Relaxed structures from a DFT study of the aqueous cleavage of the Si-Si bond of Si(OH)3-SiH3 (a cluster model of silicon) by F⁻; 6 further explicit waters

They can include metastable forms and fragments. Learned potentials proposed many of the starting structures.

The reactants' complex (1 F, 18 H, 9 O and 2 Si atoms, charge -1, singlet), relaxed in B3LYP-D4 in a continuum of water:
30
pbc="F F F"
O -1.118 -0.904 -1.815
Si -1.223 0.682 -1.438
O -1.239 0.886 0.207
O 0.013 1.594 -2.012
Si -3.188 1.482 -2.429
F 0.658 -2.424 -0.874
O 0.055 -2.477 1.685
O 2.349 1.533 -0.698
O 2.827 -1.156 -0.367
O 2.114 -0.67 2.299
O 0.879 1.758 1.662
O -2.246 -1.088 1.676
H -0.392 -1.5 -1.431
H -1.672 0.176 0.764
H 0.903 1.565 -1.555
H -4.375 0.743 -1.917
H -3.16 1.325 -3.91
H -3.388 2.926 -2.129
H 0.254 -2.521 0.712
H 0.744 -1.86 2.026
H 2.592 0.578 -0.635
H 1.974 1.741 0.186
H 3.595 -1.637 -0.708
H 2.016 -1.691 -0.622
H 2.506 -0.851 1.416
H 1.687 0.208 2.191
H 0.662 2.529 2.206
H 0.051 1.516 1.175
H -1.414 -1.635 1.75
H -2.465 -0.827 2.583

The products' complex (1 F, 18 H, 9 O and 2 Si atoms, charge -1, singlet), relaxed in B3LYP-D4 in a continuum of water:
30
pbc="F F F"
O -0.858 0.041 -0.989
Si -1.354 -1.167 -0.102
O -1.713 -0.745 1.456
O -0.376 -2.485 -0.037
Si 0.885 -1.602 -3.574
F -2.728 -1.811 -0.701
O 2.08 -1.601 0.833
O -2.049 2.37 -0.841
O 0.981 1.905 2.036
O -1.804 1.927 1.877
O 0.657 -0.681 3.067
O 1.54 0.858 -0.406
H 0.72 -0.154 -3.846
H -1.826 0.23 1.627
H 0.555 -2.285 0.234
H -0.44 -2.241 -3.396
H 1.565 -2.229 -4.738
H 1.721 -1.8 -2.369
H 2.085 -0.754 0.333
H 1.713 -1.343 1.711
H 0.615 0.567 -0.707
H -2.946 2.282 -1.196
H 1.55 2.642 2.301
H -1.626 1.46 -0.953
H -0.831 2.035 1.986
H -1.974 2.212 0.947
H -0.202 -0.842 2.622
H 0.838 0.262 2.861
H 1.952 1.306 -1.158
H 1.27 1.642 1.124

An intermediate (1 F, 18 H, 9 O and 2 Si atoms, charge -1, singlet), relaxed in B3LYP-D4 in a continuum of water:
30
pbc="F F F"
O 0.331 -1.711 0.579
Si -1.038 -1 -0.127
O -0.877 0.599 -0.632
O -0.559 -1.648 -1.704
Si -3.16 -2.029 -0.123
F -1.477 -0.46 1.525
O 2.224 2.303 0.202
O 0.051 0.935 3.26
O 2.223 -0.005 1.779
O 1.975 -1.39 -2.594
O -0.376 2.702 1.204
O 1.278 1.297 -2.199
H 0.855 -2.224 -0.054
H 0.454 1.051 -1.712
H -1.178 -1.46 -2.424
H -3.169 -3.202 0.803
H -4.244 -1.122 0.355
H -3.603 -2.551 -1.45
H 2.287 0.782 1.186
H 1.354 2.598 0.547
H 0.921 0.647 2.897
H -0.899 1.29 0.062
H 1.593 -0.61 1.328
H -0.576 0.362 2.767
H 1.033 -1.548 -2.31
H 2.024 -1.72 -3.504
H -0.862 3.513 1.417
H -0.262 2.214 2.058
H 1.667 0.426 -2.433
H 2.008 1.961 -0.699

An intermediate (1 F, 18 H, 9 O and 2 Si atoms, charge -1, singlet), relaxed in B3LYP-D4 in a continuum of water:
30
pbc="F F F"
O -2.058 -0.432 -0.292
Si -1.557 -0.765 1.213
O -0.525 0.345 1.805
O -0.979 -2.274 1.323
Si -2.89 2.567 -1.061
F -2.817 -0.771 2.226
O 2.854 -1.228 0.294
O -0.114 -1.053 -2.251
O 0.822 -2.944 -0.56
O 0.439 2.261 0.319
O 1.901 -0.538 2.803
O 1.886 0.67 -1.357
H -2.372 0.534 -0.533
H -0.193 1.1 1.222
H 2.571 -0.978 1.206
H -3.319 2.996 -2.458
H -3.895 3.396 -0.271
H -1.713 3.541 -0.929
H 2.329 0.01 -0.754
H 2.235 -1.944 0.031
H 0.582 -0.385 -2.054
H -0.86 -0.803 -1.663
H 0.85 -3.848 -0.909
H 0.497 -2.363 -1.301
H -0.298 2.662 -0.181
H 0.975 1.766 -0.35
H 1.017 -0.196 2.532
H 2.35 0.219 3.209
H 2.586 1.035 -1.919
H -0.305 -2.583 0.66
